Relaxed crystal structures

RhHg2 (Fm-3m), relaxed in r2SCAN:
{"group": "Fm-3m", "cell": {"a": 6.346}, "sites": [["Rh", "4a", 0, 0, 0], ["Hg", "8c", 0.25, 0.25, 0.25]]}

RuHg3 (Pm-3m), relaxed in r2SCAN:
{"group": "Pm-3m", "cell": {"a": 4.209}, "sites": [["Ru", "1a", 0, 0, 0], ["Hg", "3c", 0, 0.5, 0.5]]}

RhHg2 (I4/mmm), relaxed in r2SCAN:
{"group": "I4/mmm", "cell": {"a": 3.11, "c": 11.67}, "sites": [["Rh", "2a", 0, 0, 0], ["Hg", "4e", 0, 0, 0.3516]]}

RuHgZn2 (Fm-3m), relaxed in r2SCAN:
{"group": "Fm-3m", "cell": {"a": 6.223}, "sites": [["Ru", "4a", 0, 0, 0], ["Hg", "4b", 0.5, 0.5, 0.5], ["Zn", "8c", 0.25, 0.25, 0.25]]}

OsHgZn2 (I4/mmm), relaxed in PBEsol:
{"group": "I4/mmm", "cell": {"a": 4.478, "c": 5.955}, "sites": [["Os", "2a", 0, 0, 0], ["Hg", "2b", 0, 0, 0.5], ["Zn", "4d", 0, 0.5, 0.25]]}

OsHg3 (Pm-3m), relaxed in r2SCAN:
{"group": "Pm-3m", "cell": {"a": 4.204}, "sites": [["Os", "1a", 0, 0, 0], ["Hg", "3c", 0, 0.5, 0.5]]}

CoHg2 (P4/mmm), relaxed in r2SCAN:
{"group": "P4/mmm", "cell": {"a": 4.625, "c": 2.821}, "sites": [["Co", "1a", 0, 0, 0], ["Hg", "2e", 0, 0.5, 0.5]]}

PdHg (P4/nmm), relaxed in r2SCAN:
{"group": "P4/nmm", "origin": 2, "cell": {"a": 3.596, "c": 5.656}, "sites": [["Pd", "2c", 0.25, 0.25, 0.1442], ["Hg", "2c", 0.25, 0.25, 0.6575]]}
